Relaxed structures from a DFT study of interstitial O at the (114)[1-10] symmetric tilt grain boundary in C11b WSi2

They can include metastable forms and reference structures, such as a clean host or a free molecule. Learned potentials proposed many of the starting structures, and made any amorphous part.

A periodic cell (OSi96W48), relaxed in r2SCAN with the first 24 atoms held:
145
Lattice="6.8128 -5.9878 0 6.8128 5.9878 0 0 0 24.0096" pbc="T T T"
Si 7.663 -3.423 0.211
Si 5.392 2.565 0.211
Si 9.934 2.565 0.211
W 2.41 -1.005 0.593
W 6.952 -1.005 0.593
W 11.494 -1.005 0.593
Si 2.732 1.498 1.086
Si 7.274 1.498 1.086
Si 11.815 1.498 1.086
Si 4.811 -1.777 1.706
Si 9.353 -1.777 1.706
Si 7.082 4.211 1.706
Si 1.899 0.114 22.129
Si 6.441 0.114 22.129
Si 10.982 0.114 22.129
Si 6.487 -2.533 22.416
Si 4.215 3.455 22.416
Si 8.757 3.455 22.416
W 6.388 -5.093 22.952
W 4.117 0.895 22.952
W 8.659 0.895 22.952
Si 4.546 -1.522 23.356
Si 9.088 -1.522 23.356
Si 6.817 4.466 23.356
W 7.207 -5.246 2.103
W 4.935 0.744 2.106
W 9.479 0.744 2.103
Si 7.107 -2.69 2.582
Si 4.836 3.299 2.587
Si 9.378 3.299 2.587
Si 2.621 -0.107 3.067
Si 7.163 -0.107 3.063
Si 11.705 -0.109 3.064
W 4.874 -3.535 3.555
W 9.416 -3.535 3.558
W 7.145 2.455 3.559
Si 4.888 -0.949 4.09
Si 9.431 -0.95 4.088
Si 7.16 5.036 4.089
Si 7.151 -4.393 4.529
Si 4.879 1.6 4.537
Si 9.422 1.6 4.534
W 7.161 -1.824 5.03
W 4.893 4.164 5.049
W 2.619 -1.82 5.05
Si 7.159 0.738 5.544
Si 11.701 0.733 5.538
Si 2.613 0.74 5.552
Si 4.888 -2.681 6.014
Si 9.432 -2.676 6.026
Si 7.158 3.31 6.027
W 0.346 -0.11 6.511
W 4.887 -0.102 6.516
W 9.437 -0.101 6.504
Si 7.162 -3.528 7.004
Si 4.889 2.462 7.043
Si 9.433 2.465 7.034
Si 7.163 -0.952 7.497
Si 11.696 -0.955 7.528
Si 2.614 -0.942 7.532
W 2.635 1.599 8.016
W 7.17 1.6 8.013
W 11.695 1.584 7.991
Si 4.869 -1.808 8.471
Si 9.404 -1.798 8.492
Si 7.14 4.188 8.498
Si 7.188 -5.257 8.949
Si 9.462 0.74 8.947
Si 4.924 0.727 8.96
W 7.104 -2.707 9.342
W 4.836 3.298 9.487
W 9.397 3.319 9.478
Si 11.754 -0.158 10.122
Si 7.258 -0.127 10.073
Si 2.677 -0.141 10.151
Si 4.842 -3.538 10.355
Si 9.336 -3.466 10.417
Si 7.132 2.505 10.4
W 5.113 -1.008 10.909
W 9.539 -0.914 10.933
W 7.273 5.04 10.925
Si 6.741 -4.548 11.331
Si 4.487 1.414 11.311
Si 9.053 1.495 11.336
O 6.633 -2.298 12.088
Si 3.643 -2.561 12.16
Si 5.896 3.426 12.15
Si 8.376 -2.478 12.338
W 11.135 1.023 12.642
W 2.007 1.055 12.646
W 6.579 1.058 12.647
Si 1.82 -1.48 13.103
Si 10.908 -1.472 13.124
Si 6.405 -1.304 13.387
Si 4.223 1.809 13.69
Si 8.773 1.805 13.71
Si 6.498 -4.277 13.752
W 4.156 -0.721 14.122
W 6.42 5.232 14.119
W 8.724 -0.705 14.18
Si 4.234 -3.275 14.594
Si 8.746 -3.287 14.643
Si 6.486 2.708 14.614
Si 1.91 0.118 15.098
Si 11.02 0.126 15.109
Si 6.48 0.197 15.195
W 6.47 -2.453 15.621
W 4.191 3.54 15.592
W 8.745 3.551 15.583
Si 6.463 -5.043 16.133
Si 4.181 0.971 16.116
Si 8.751 0.981 16.132
Si 4.193 -1.596 16.566
Si 8.742 -1.594 16.589
Si 6.468 4.388 16.564
W 8.73 -4.17 17.089
W 6.461 1.833 17.1
W 11.01 1.823 17.084
Si 1.925 -0.745 17.582
Si 6.463 -0.745 17.601
Si 11.007 -0.744 17.586
Si 6.465 -3.325 18.076
Si 4.192 2.67 18.066
Si 8.739 2.673 18.063
W 4.193 0.096 18.547
W 13.277 0.091 18.549
W 8.736 0.097 18.556
Si 4.194 -2.478 19.076
Si 8.736 -2.48 19.082
Si 6.464 3.513 19.083
Si 1.925 0.931 19.559
Si 6.469 0.934 19.564
Si 11.011 0.934 19.557
W 1.922 -1.62 20.042
W 6.463 -1.621 20.045
W 11.004 -1.62 20.043
Si 6.479 -4.219 20.532
Si 4.208 1.772 20.53
Si 8.751 1.772 20.531
Si 4.176 -0.761 20.989
Si 8.719 -0.76 20.991
Si 6.448 5.226 20.991
W 4.232 -3.342 21.508
W 8.773 -3.344 21.51
W 6.502 2.645 21.511

A periodic cell (OSi96W48), relaxed in r2SCAN with the first 24 atoms held:
145
Lattice="6.8128 -5.9878 0 6.8128 5.9878 0 0 0 24.0096" pbc="T T T"
Si 7.663 -3.423 0.211
Si 5.392 2.565 0.211
Si 9.934 2.565 0.211
W 2.41 -1.005 0.593
W 6.952 -1.005 0.593
W 11.494 -1.005 0.593
Si 2.732 1.498 1.086
Si 7.274 1.498 1.086
Si 11.815 1.498 1.086
Si 4.811 -1.777 1.706
Si 9.353 -1.777 1.706
Si 7.082 4.211 1.706
Si 1.899 0.114 22.129
Si 6.441 0.114 22.129
Si 10.982 0.114 22.129
Si 6.487 -2.533 22.416
Si 4.215 3.455 22.416
Si 8.757 3.455 22.416
W 6.388 -5.093 22.952
W 4.117 0.895 22.952
W 8.659 0.895 22.952
Si 4.546 -1.522 23.356
Si 9.088 -1.522 23.356
Si 6.817 4.466 23.356
W 7.224 -5.24 2.105
W 4.953 0.746 2.101
W 9.495 0.748 2.103
Si 7.12 -2.685 2.583
Si 4.849 3.303 2.58
Si 9.39 3.301 2.581
Si 2.641 -0.108 3.057
Si 7.183 -0.105 3.062
Si 11.726 -0.104 3.061
W 9.437 -3.532 3.549
W 4.896 -3.53 3.555
W 7.167 2.457 3.554
Si 4.916 -0.949 4.079
Si 9.458 -0.943 4.082
Si 7.189 5.045 4.086
Si 7.179 -4.382 4.531
Si 4.909 1.603 4.522
Si 9.449 1.606 4.527
W 2.654 -1.821 5.039
W 7.193 -1.815 5.042
W 4.928 4.174 5.034
Si 2.653 0.741 5.522
Si 7.193 0.745 5.541
Si 11.738 0.747 5.543
Si 4.927 -2.677 6.02
Si 9.469 -2.671 6
Si 7.201 3.317 6.017
W 0.396 -0.097 6.51
W 4.931 -0.108 6.494
W 9.47 -0.091 6.5
Si 7.204 -3.521 7.032
Si 4.944 2.471 7.002
Si 9.478 2.466 7.031
Si 2.667 -0.949 7.502
Si 7.199 -0.944 7.518
Si 11.761 -0.92 7.5
W 2.683 1.605 7.94
W 7.216 1.6 8.005
W 11.757 1.611 8.013
Si 9.474 -1.743 8.423
Si 4.924 -1.813 8.489
Si 7.214 4.208 8.482
Si 4.955 0.71 8.889
Si 7.275 -5.236 8.981
Si 9.511 0.747 8.956
W 4.949 3.339 9.402
W 7.176 -2.695 9.475
W 9.432 3.293 9.457
Si 2.748 -0.19 10.043
Si 7.27 -0.139 10.131
Si 11.804 -0.134 10.138
Si 9.49 -3.305 10.21
Si 4.88 -3.494 10.413
Si 7.184 2.533 10.403
W 5.073 -0.975 10.912
W 9.592 -0.956 10.94
W 7.322 5.044 10.937
Si 4.79 1.537 11.11
O 3.03 1.341 11.215
Si 9.056 1.45 11.332
Si 6.758 -4.533 11.366
Si 8.222 -2.572 12.239
Si 3.7 -2.54 12.22
Si 5.995 3.45 12.247
W 6.525 1.022 12.683
W 11.09 1.021 12.667
W 1.823 0.983 12.898
Si 1.808 -1.505 13.126
Si 6.347 -1.483 13.14
Si 10.869 -1.513 13.134
Si 4.143 1.784 13.743
Si 8.742 1.799 13.703
Si 6.427 -4.196 13.759
W 4.113 -0.737 14.132
W 8.654 -0.728 14.122
W 6.367 5.243 14.127
Si 4.173 -3.289 14.636
Si 6.443 2.692 14.646
Si 8.687 -3.283 14.685
Si 6.419 0.11 15.125
Si 10.965 0.114 15.111
Si 1.884 0.098 15.191
W 6.411 -2.441 15.62
W 4.158 3.536 15.609
W 8.702 3.528 15.604
Si 6.417 -5.031 16.146
Si 4.154 0.965 16.129
Si 8.696 0.954 16.12
Si 4.156 -1.601 16.579
Si 8.699 -1.597 16.579
Si 6.432 4.384 16.576
W 8.694 -4.178 17.133
W 6.432 1.817 17.099
W 10.968 1.814 17.096
Si 1.89 -0.757 17.607
Si 10.975 -0.75 17.591
Si 6.434 -0.747 17.595
Si 6.431 -3.324 18.079
Si 4.165 2.663 18.076
Si 8.707 2.661 18.07
W 4.167 0.088 18.558
W 8.709 0.09 18.556
W 13.249 0.086 18.56
Si 4.17 -2.484 19.084
Si 8.713 -2.482 19.089
Si 6.443 3.503 19.084
Si 1.905 0.927 19.575
Si 6.448 0.928 19.565
Si 10.988 0.928 19.564
W 10.989 -1.624 20.05
W 1.905 -1.626 20.052
W 6.444 -1.623 20.05
Si 6.463 -4.22 20.535
Si 4.194 1.769 20.534
Si 8.735 1.767 20.533
Si 4.165 -0.764 20.994
Si 8.707 -0.764 20.993
Si 6.435 5.223 20.995
W 4.221 -3.346 21.516
W 8.763 -3.346 21.519
W 6.493 2.642 21.516

A periodic cell (OSi96W48), relaxed in r2SCAN with the first 24 atoms held:
145
Lattice="6.8128 -5.9878 0 6.8128 5.9878 0 0 0 24.0096" pbc="T T T"
Si 7.663 -3.423 0.211
Si 5.392 2.565 0.211
Si 9.934 2.565 0.211
W 2.41 -1.005 0.593
W 6.952 -1.005 0.593
W 11.494 -1.005 0.593
Si 2.732 1.498 1.086
Si 7.274 1.498 1.086
Si 11.815 1.498 1.086
Si 4.811 -1.777 1.706
Si 9.353 -1.777 1.706
Si 7.082 4.211 1.706
Si 1.899 0.114 22.129
Si 6.441 0.114 22.129
Si 10.982 0.114 22.129
Si 6.487 -2.533 22.416
Si 4.215 3.455 22.416
Si 8.757 3.455 22.416
W 6.388 -5.093 22.952
W 4.117 0.895 22.952
W 8.659 0.895 22.952
Si 4.546 -1.522 23.356
Si 9.088 -1.522 23.356
Si 6.817 4.466 23.356
W 7.204 -5.237 2.105
W 4.935 0.75 2.104
W 9.476 0.75 2.108
Si 7.104 -2.68 2.588
Si 4.834 3.308 2.588
Si 9.376 3.307 2.587
Si 2.618 -0.098 3.065
Si 7.16 -0.097 3.067
Si 11.701 -0.096 3.068
W 4.867 -3.521 3.561
W 9.411 -3.521 3.556
W 7.141 2.467 3.559
Si 4.882 -0.935 4.087
Si 9.424 -0.934 4.092
Si 7.154 5.056 4.09
Si 7.143 -4.369 4.536
Si 4.873 1.618 4.533
Si 9.415 1.616 4.539
W 2.613 -1.803 5.046
W 7.153 -1.802 5.048
W 4.884 4.188 5.046
Si 2.606 0.76 5.538
Si 7.15 0.761 5.547
Si 11.689 0.763 5.554
Si 4.876 -2.652 6.029
Si 9.42 -2.652 6.022
Si 7.153 3.336 6.023
W 0.336 -0.075 6.511
W 4.883 -0.079 6.505
W 9.418 -0.08 6.521
Si 7.143 -3.497 7.036
Si 4.882 2.497 7.028
Si 9.419 2.495 7.04
Si 2.606 -0.912 7.523
Si 7.143 -0.921 7.521
Si 11.692 -0.912 7.524
W 2.609 1.633 7.978
W 7.155 1.632 8.005
W 11.693 1.633 8.017
Si 4.851 -1.759 8.499
Si 9.404 -1.76 8.499
Si 7.142 4.23 8.482
Si 4.883 0.761 8.92
Si 7.175 -5.219 8.959
Si 9.439 0.775 8.969
W 7.092 -2.641 9.485
W 4.846 3.34 9.457
W 9.384 3.354 9.454
Si 7.178 -0.111 10.079
Si 11.715 -0.13 10.127
Si 2.67 -0.056 10.164
Si 9.372 -3.474 10.32
Si 4.814 -3.431 10.402
Si 7.149 2.544 10.386
W 4.959 -0.874 10.928
W 9.479 -0.902 10.946
W 7.27 5.086 10.913
Si 4.742 1.591 11.248
Si 6.686 -4.527 11.328
Si 9.109 1.558 11.329
Si 8.077 -2.589 12.082
Si 3.745 -2.527 12.277
Si 6.102 3.463 12.272
O 3.671 2.037 12.529
W 1.917 0.979 12.642
W 6.766 1.007 12.567
W 11.166 1.034 12.637
Si 1.819 -1.512 13.097
Si 6.344 -1.484 13.115
Si 10.939 -1.467 13.054
Si 6.509 -4.202 13.712
Si 8.854 1.784 13.714
Si 4.539 1.632 13.892
W 8.719 -0.755 14.113
W 6.453 5.246 14.136
W 4.141 -0.783 14.178
Si 4.248 -3.329 14.639
Si 8.738 -3.305 14.64
Si 6.591 2.704 14.62
Si 1.928 0.108 15.109
Si 6.502 0.073 15.11
Si 11.018 0.071 15.092
W 6.48 -2.465 15.598
W 4.225 3.481 15.58
W 8.767 3.515 15.604
Si 6.472 -5.055 16.122
Si 8.758 0.926 16.11
Si 4.162 0.903 16.177
Si 4.21 -1.63 16.594
Si 8.764 -1.622 16.56
Si 6.478 4.365 16.572
W 8.735 -4.191 17.101
W 6.475 1.795 17.076
W 11.017 1.793 17.087
Si 1.928 -0.767 17.592
Si 6.478 -0.766 17.589
Si 11.018 -0.771 17.577
Si 6.47 -3.339 18.067
Si 8.744 2.645 18.062
Si 4.205 2.652 18.06
W 8.746 0.073 18.545
W 13.283 0.072 18.55
W 4.203 0.071 18.566
Si 4.198 -2.501 19.082
Si 8.741 -2.496 19.077
Si 6.472 3.489 19.075
Si 1.929 0.917 19.564
Si 6.478 0.917 19.556
Si 11.016 0.913 19.558
W 1.926 -1.636 20.044
W 6.467 -1.634 20.043
W 11.011 -1.636 20.039
Si 6.482 -4.228 20.531
Si 4.213 1.761 20.532
Si 8.754 1.759 20.529
Si 4.178 -0.773 20.997
Si 8.723 -0.77 20.988
Si 6.451 5.217 20.989
W 4.234 -3.352 21.511
W 8.776 -3.349 21.51
W 6.505 2.638 21.508

A periodic cell (OSi96W48), relaxed in r2SCAN with the first 24 atoms held:
145
Lattice="6.8128 -5.9878 0 6.8128 5.9878 0 0 0 24.0096" pbc="T T T"
Si 7.663 -3.423 0.211
Si 5.392 2.565 0.211
Si 9.934 2.565 0.211
W 2.41 -1.005 0.593
W 6.952 -1.005 0.593
W 11.494 -1.005 0.593
Si 2.732 1.498 1.086
Si 7.274 1.498 1.086
Si 11.815 1.498 1.086
Si 4.811 -1.777 1.706
Si 9.353 -1.777 1.706
Si 7.082 4.211 1.706
Si 1.899 0.114 22.129
Si 6.441 0.114 22.129
Si 10.982 0.114 22.129
Si 6.487 -2.533 22.416
Si 4.215 3.455 22.416
Si 8.757 3.455 22.416
W 6.388 -5.093 22.952
W 4.117 0.895 22.952
W 8.659 0.895 22.952
Si 4.546 -1.522 23.356
Si 9.088 -1.522 23.356
Si 6.817 4.466 23.356
W 7.207 -5.239 2.108
W 4.936 0.748 2.11
W 9.477 0.748 2.11
Si 7.106 -2.683 2.587
Si 4.834 3.303 2.583
Si 9.377 3.305 2.587
Si 2.621 -0.1 3.067
Si 7.162 -0.101 3.067
Si 11.705 -0.1 3.064
W 4.872 -3.524 3.565
W 9.414 -3.524 3.563
W 7.143 2.463 3.563
Si 4.885 -0.938 4.09
Si 9.426 -0.938 4.09
Si 7.159 5.048 4.086
Si 7.149 -4.376 4.535
Si 4.876 1.611 4.536
Si 9.417 1.613 4.537
W 2.617 -1.807 5.05
W 4.888 4.178 5.04
W 7.158 -1.81 5.053
Si 11.693 0.757 5.543
Si 2.614 0.756 5.551
Si 7.155 0.756 5.551
Si 4.883 -2.657 6.024
Si 9.425 -2.66 6.024
Si 7.158 3.326 6.023
W 0.342 -0.087 6.513
W 4.887 -0.085 6.516
W 9.428 -0.084 6.518
Si 7.155 -3.504 7.037
Si 4.885 2.482 7.038
Si 9.427 2.49 7.038
Si 11.705 -0.954 7.469
Si 2.612 -0.923 7.527
Si 7.155 -0.92 7.517
W 2.624 1.627 8.019
W 7.152 1.629 8.019
W 11.7 1.605 8.03
Si 4.861 -1.755 8.488
Si 9.405 -1.765 8.499
Si 7.131 4.203 8.499
Si 7.228 -5.234 8.923
Si 4.912 0.758 8.962
Si 9.4 0.783 8.966
W 7.119 -2.661 9.456
W 4.851 3.339 9.46
W 9.382 3.346 9.45
Si 11.597 -0.166 9.878
Si 2.682 -0.122 10.139
Si 7.197 -0.105 10.124
Si 9.395 -3.441 10.421
Si 4.836 -3.339 10.37
Si 7.138 2.536 10.425
W 4.992 -0.888 10.933
W 9.49 -0.894 10.938
W 7.315 5.03 10.993
O 12.517 0.363 11.246
Si 6.921 -4.332 11.293
Si 4.528 1.519 11.34
Si 9.1 1.532 11.346
Si 3.777 -2.571 12.275
Si 8.341 -2.532 12.329
Si 5.979 3.419 12.264
W 2.058 1.005 12.64
W 6.629 1.008 12.626
W 11.102 0.979 12.755
Si 1.837 -1.526 13.101
Si 6.374 -1.512 13.086
Si 10.899 -1.515 13.114
Si 6.523 -4.212 13.698
Si 4.263 1.8 13.702
Si 8.773 1.789 13.721
W 4.152 -0.736 14.114
W 8.705 -0.736 14.139
W 6.441 5.231 14.166
Si 6.507 2.678 14.636
Si 4.221 -3.315 14.66
Si 8.773 -3.316 14.653
Si 1.921 0.094 15.104
Si 6.469 0.096 15.092
Si 11.012 0.097 15.137
W 6.473 -2.464 15.587
W 4.203 3.519 15.599
W 8.749 3.526 15.596
Si 6.467 -5.044 16.125
Si 4.196 0.943 16.116
Si 8.737 0.945 16.127
Si 4.204 -1.609 16.569
Si 8.744 -1.614 16.573
Si 6.476 4.374 16.576
W 8.737 -4.182 17.088
W 6.465 1.803 17.084
W 11.008 1.804 17.101
Si 1.928 -0.758 17.584
Si 6.468 -0.76 17.578
Si 11.01 -0.761 17.592
Si 6.469 -3.33 18.062
Si 4.199 2.656 18.063
Si 8.739 2.657 18.064
W 4.197 0.083 18.546
W 8.737 0.081 18.549
W 13.281 0.08 18.552
Si 4.196 -2.489 19.079
Si 8.738 -2.491 19.078
Si 6.467 3.495 19.079
Si 1.929 0.921 19.559
Si 6.471 0.92 19.558
Si 11.012 0.921 19.563
W 1.924 -1.63 20.043
W 6.466 -1.629 20.042
W 11.007 -1.631 20.045
Si 6.481 -4.223 20.53
Si 4.21 1.764 20.529
Si 8.751 1.764 20.53
Si 4.179 -0.767 20.989
Si 8.72 -0.768 20.99
Si 6.45 5.221 20.99
W 4.233 -3.348 21.511
W 8.775 -3.348 21.51
W 6.503 2.64 21.51

A periodic cell (OSi96W48), relaxed in r2SCAN with the first 24 atoms held:
145
Lattice="6.8128 -5.9878 0 6.8128 5.9878 0 0 0 24.0096" pbc="T T T"
Si 7.663 -3.423 0.211
Si 5.392 2.565 0.211
Si 9.934 2.565 0.211
W 2.41 -1.005 0.593
W 6.952 -1.005 0.593
W 11.494 -1.005 0.593
Si 2.732 1.498 1.086
Si 7.274 1.498 1.086
Si 11.815 1.498 1.086
Si 4.811 -1.777 1.706
Si 9.353 -1.777 1.706
Si 7.082 4.211 1.706
Si 1.899 0.114 22.129
Si 6.441 0.114 22.129
Si 10.982 0.114 22.129
Si 6.487 -2.533 22.416
Si 4.215 3.455 22.416
Si 8.757 3.455 22.416
W 6.388 -5.093 22.952
W 4.117 0.895 22.952
W 8.659 0.895 22.952
Si 4.546 -1.522 23.356
Si 9.088 -1.522 23.356
Si 6.817 4.466 23.356
W 7.206 -5.239 2.107
W 4.936 0.749 2.108
W 9.477 0.749 2.109
Si 7.106 -2.682 2.589
Si 4.836 3.306 2.588
Si 9.377 3.304 2.588
Si 2.62 -0.101 3.065
Si 7.162 -0.099 3.069
Si 11.704 -0.098 3.069
W 4.871 -3.523 3.563
W 9.414 -3.524 3.559
W 7.144 2.463 3.562
Si 4.885 -0.938 4.093
Si 9.427 -0.937 4.094
Si 7.157 5.05 4.09
Si 7.146 -4.373 4.538
Si 4.878 1.613 4.539
Si 9.418 1.613 4.541
W 2.616 -1.809 5.046
W 7.157 -1.806 5.05
W 4.888 4.182 5.047
Si 2.611 0.756 5.54
Si 7.153 0.756 5.553
Si 11.694 0.758 5.553
Si 4.882 -2.657 6.032
Si 9.425 -2.652 6.025
Si 7.155 3.329 6.027
W 0.342 -0.085 6.512
W 4.886 -0.086 6.522
W 9.427 -0.081 6.522
Si 7.153 -3.495 7.043
Si 4.886 2.492 7.038
Si 9.426 2.487 7.049
Si 2.612 -0.933 7.505
Si 7.153 -0.927 7.529
Si 11.695 -0.92 7.521
W 2.614 1.623 7.976
W 7.155 1.62 8.017
W 11.697 1.628 8.021
Si 4.874 -1.772 8.515
Si 9.416 -1.767 8.509
Si 7.151 4.215 8.494
Si 7.163 -5.225 8.942
Si 4.895 0.775 8.951
Si 9.439 0.757 8.971
W 7.135 -2.651 9.476
W 9.403 3.331 9.469
W 4.87 3.357 9.462
Si 2.618 -0.119 9.995
Si 7.157 -0.137 10.1
Si 11.71 -0.122 10.102
Si 4.897 -3.455 10.406
Si 9.453 -3.482 10.36
Si 7.158 2.53 10.393
W 7.212 5.079 10.911
W 4.899 -0.863 10.961
W 9.481 -0.902 10.965
Si 6.922 -4.46 11.319
Si 4.669 1.592 11.304
Si 9.119 1.527 11.35
Si 6.019 3.408 12.247
Si 8.292 -2.661 12.265
Si 3.755 -2.608 12.255
W 2.437 0.885 12.311
W 6.759 1.005 12.571
W 11.309 0.982 12.588
Si 1.822 -1.591 12.984
Si 6.386 -1.472 13.043
Si 10.899 -1.53 13.078
Si 6.493 -4.059 13.705
Si 4.311 1.792 13.697
Si 8.839 1.8 13.71
O 0.962 0.674 13.844
W 4.14 -0.745 14.115
W 8.711 -0.731 14.131
W 6.328 5.14 14.114
Si 4.239 -3.306 14.628
Si 8.86 -3.174 14.642
Si 6.544 2.669 14.601
Si 6.468 0.092 15.07
Si 10.992 0.103 15.085
Si 1.993 0.085 15.182
W 6.489 -2.471 15.579
W 4.231 3.524 15.606
W 8.759 3.548 15.578
Si 8.739 0.94 16.114
Si 4.233 0.956 16.105
Si 6.406 -5.058 16.179
Si 4.206 -1.608 16.571
Si 8.761 -1.6 16.577
Si 6.49 4.364 16.575
W 8.733 -4.192 17.042
W 6.479 1.804 17.071
W 10.996 1.812 17.078
Si 1.919 -0.768 17.606
Si 6.475 -0.755 17.579
Si 11.015 -0.761 17.585
Si 6.47 -3.331 18.063
Si 4.203 2.654 18.059
Si 8.739 2.658 18.057
W 4.199 0.085 18.536
W 8.741 0.082 18.54
W 13.281 0.081 18.558
Si 4.197 -2.491 19.078
Si 8.742 -2.49 19.073
Si 6.467 3.493 19.077
Si 1.931 0.921 19.558
Si 6.472 0.921 19.554
Si 11.011 0.921 19.563
W 1.925 -1.628 20.04
W 6.467 -1.63 20.032
W 11.008 -1.63 20.037
Si 6.482 -4.224 20.533
Si 4.212 1.763 20.529
Si 8.753 1.764 20.53
Si 4.181 -0.767 20.989
Si 8.722 -0.768 20.989
Si 6.448 5.218 20.996
W 4.233 -3.347 21.504
W 8.776 -3.347 21.499
W 6.505 2.639 21.502

A periodic cell (OSi96W48), relaxed in r2SCAN with the first 24 atoms held:
145
Lattice="6.8128 -5.9878 0 6.8128 5.9878 0 0 0 24.0096" pbc="T T T"
Si 7.663 -3.423 0.211
Si 5.392 2.565 0.211
Si 9.934 2.565 0.211
W 2.41 -1.005 0.593
W 6.952 -1.005 0.593
W 11.494 -1.005 0.593
Si 2.732 1.498 1.086
Si 7.274 1.498 1.086
Si 11.815 1.498 1.086
Si 4.811 -1.777 1.706
Si 9.353 -1.777 1.706
Si 7.082 4.211 1.706
Si 1.899 0.114 22.129
Si 6.441 0.114 22.129
Si 10.982 0.114 22.129
Si 6.487 -2.533 22.416
Si 4.215 3.455 22.416
Si 8.757 3.455 22.416
W 6.388 -5.093 22.952
W 4.117 0.895 22.952
W 8.659 0.895 22.952
Si 4.546 -1.522 23.356
Si 9.088 -1.522 23.356
Si 6.817 4.466 23.356
W 7.191 -5.238 2.1
W 4.919 0.751 2.102
W 9.463 0.751 2.101
Si 7.092 -2.679 2.584
Si 4.822 3.309 2.589
Si 9.364 3.309 2.588
Si 2.598 -0.095 3.068
Si 7.142 -0.093 3.066
Si 11.683 -0.096 3.067
W 4.849 -3.519 3.557
W 9.39 -3.518 3.557
W 7.12 2.471 3.56
Si 4.856 -0.929 4.09
Si 9.398 -0.93 4.089
Si 7.127 5.056 4.092
Si 7.117 -4.371 4.531
Si 4.846 1.621 4.538
Si 9.389 1.621 4.537
W 2.58 -1.797 5.044
W 7.123 -1.8 5.029
W 4.855 4.19 5.045
Si 2.569 0.767 5.548
Si 7.114 0.767 5.548
Si 11.657 0.765 5.545
Si 4.84 -2.645 6.022
Si 9.386 -2.644 6.023
Si 7.113 3.341 6.032
W 0.298 -0.075 6.515
W 4.835 -0.069 6.505
W 9.387 -0.068 6.506
Si 7.102 -3.483 7.01
Si 4.831 2.504 7.046
Si 9.378 2.504 7.043
Si 2.556 -0.91 7.522
Si 7.103 -0.909 7.504
Si 11.644 -0.913 7.524
W 2.555 1.639 8
W 7.101 1.64 8.012
W 11.635 1.63 8
Si 9.357 -1.751 8.49
Si 4.811 -1.744 8.494
Si 7.088 4.234 8.514
Si 7.096 -5.205 8.961
Si 4.831 0.791 8.956
Si 9.377 0.781 8.955
W 7.063 -2.649 9.35
W 4.793 3.362 9.476
W 9.344 3.351 9.472
Si 2.562 -0.104 10.066
Si 7.097 -0.137 10.081
Si 11.662 -0.106 10.094
Si 4.846 -3.449 10.365
Si 9.288 -3.43 10.387
Si 7.104 2.546 10.394
W 9.441 -0.863 10.931
W 4.812 -0.836 10.905
W 7.149 5.122 10.957
Si 4.537 1.587 11.319
Si 9.094 1.562 11.345
Si 6.844 -4.357 11.368
Si 3.714 -2.602 12.226
O 6.943 -2.601 12.229
Si 5.975 3.4 12.243
Si 8.642 -2.548 12.461
W 2.215 0.966 12.571
W 6.71 1.006 12.591
W 11.297 0.969 12.574
Si 1.84 -1.537 13.071
Si 10.956 -1.482 13.103
Si 6.436 -1.368 13.221
Si 4.331 1.763 13.714
Si 8.847 1.751 13.727
Si 6.604 -4.34 13.784
W 4.22 -0.779 14.122
W 8.779 -0.747 14.202
W 6.471 5.184 14.161
Si 4.322 -3.329 14.592
Si 6.569 2.654 14.617
Si 8.823 -3.356 14.678
Si 1.98 0.063 15.083
Si 11.069 0.083 15.104
Si 6.523 0.108 15.155
W 6.536 -2.496 15.614
W 4.255 3.492 15.6
W 8.809 3.506 15.582
Si 6.513 -5.089 16.149
Si 4.237 0.919 16.123
Si 8.796 0.937 16.138
Si 4.253 -1.64 16.569
Si 8.796 -1.632 16.598
Si 6.525 4.345 16.582
W 8.776 -4.207 17.09
W 6.505 1.793 17.089
W 11.054 1.789 17.078
Si 1.968 -0.778 17.582
Si 6.506 -0.777 17.595
Si 11.049 -0.775 17.59
Si 6.505 -3.348 18.069
Si 4.233 2.641 18.065
Si 8.776 2.643 18.061
W 4.228 0.068 18.546
W 8.771 0.07 18.557
W 13.313 0.064 18.555
Si 4.223 -2.502 19.076
Si 8.766 -2.505 19.084
Si 6.493 3.485 19.082
Si 1.954 0.908 19.563
Si 6.496 0.912 19.561
Si 11.039 0.914 19.557
W 1.945 -1.639 20.04
W 6.486 -1.639 20.042
W 11.027 -1.638 20.043
Si 6.497 -4.232 20.533
Si 4.227 1.757 20.531
Si 8.769 1.758 20.532
Si 4.192 -0.773 20.99
Si 8.734 -0.772 20.992
Si 6.463 5.214 20.994
W 4.244 -3.351 21.505
W 8.786 -3.353 21.508
W 6.514 2.636 21.508
